Relaxed structures from a DFT study of anatase TiO2 with 1 Zr for Ti in 8 formula units; (101) film at +2% biaxial strain

They can include metastable forms, forms that only their symmetry keeps from distorting, and reference structures, such as a clean host or a free molecule. Many lattices were held, and may come from another functional. Learned potentials proposed many of the starting structures, and made any amorphous part.

A crystal, started in the anatase structure (16 O, 7 Ti and 1 Zr atoms), relaxed in PBEsol while clamped as a (101) film:
24
Lattice="3.747 3.8727 -0.0547 3.747 -3.8706 -0.0547 0.1247 -0.001 -9.8608" pbc="T T T"
Ti 3.869 -3.82 -9.873
Ti 3.867 0.05 -9.873
O 3.868 -1.913 -9.491
O 3.861 1.958 -9.492
O 7.558 0.027 -7.98
O 3.809 0.026 -7.925
Ti 3.787 -1.908 -7.544
Ti 3.833 1.964 -7.546
O 5.684 -1.909 -7.121
O 5.686 1.959 -7.126
O 3.742 -1.908 -5.499
O 3.904 1.964 -5.508
Zr 5.702 -1.91 -4.978
Ti 1.95 -1.912 -4.894
O 5.703 0.089 -4.465
O 1.956 -0.037 -4.413
O 5.581 -1.895 -2.868
O 5.584 1.966 -2.928
Ti 5.591 -0.032 -2.489
Ti 1.845 -0.065 -2.439
O 7.474 0.033 -2.087
O 3.722 0.037 -2.032
O 5.612 0.029 -0.483
O 1.865 -0.006 -0.428

A crystal, started in the anatase structure (16 O, 7 Ti and 1 Zr atoms), relaxed in r2SCAN+rVV10 while clamped as a (101) film:
24
Lattice="3.7536 3.8788 -0.0559 3.7536 -3.876 -0.0559 0.1238 -0.0014 -9.839" pbc="T T T"
Ti 3.876 -3.825 -9.853
Ti 3.874 0.051 -9.853
O 3.873 -1.914 -9.476
O 3.864 1.963 -9.477
O 7.572 0.029 -7.962
O 3.816 0.028 -7.906
Ti 3.787 -1.908 -7.527
Ti 3.838 1.97 -7.531
O 1.942 -1.913 -7.067
O 5.694 -1.909 -7.115
O 3.747 -1.915 -5.484
O 3.913 1.962 -5.493
Ti 1.955 -1.919 -4.88
Zr 1.96 1.96 -4.914
O 5.711 0.087 -4.46
O 1.958 -0.041 -4.406
O 5.591 -1.901 -2.855
O 5.595 1.966 -2.918
Ti 5.6 -0.027 -2.484
Ti 1.846 -0.059 -2.432
O 7.486 0.03 -2.09
O 3.728 0.035 -2.034
O 5.622 0.034 -0.479
O 1.868 -0.004 -0.423

A crystal, started in the anatase structure (16 O, 7 Ti and 1 Zr atoms), relaxed in LDA while clamped as a (101) film:
24
Lattice="3.7225 3.8442 -0.0627 3.7225 -3.8429 -0.0627 0.1211 -0.0007 -9.764" pbc="T T T"
Ti 3.843 -3.809 -9.784
Ti 3.842 0.033 -9.784
O 3.839 -1.898 -9.413
O 3.835 1.945 -9.414
O 7.506 0.026 -7.912
O 3.781 0.024 -7.849
Ti 3.757 -1.896 -7.476
Ti 3.8 1.948 -7.48
O 5.646 -1.897 -7.072
O 5.647 1.945 -7.065
O 3.721 -1.898 -5.455
O 3.879 1.946 -5.465
Ti 1.941 -1.9 -4.854
Zr 1.946 1.943 -4.876
O 1.95 -0.043 -4.377
O 5.671 0.088 -4.438
O 5.54 1.946 -2.907
O 5.538 -1.892 -2.846
Ti 5.549 0.004 -2.478
Ti 1.826 -0.031 -2.417
O 7.421 0.027 -2.086
O 3.696 0.032 -2.023
O 5.575 0.033 -0.488
O 1.853 0 -0.426
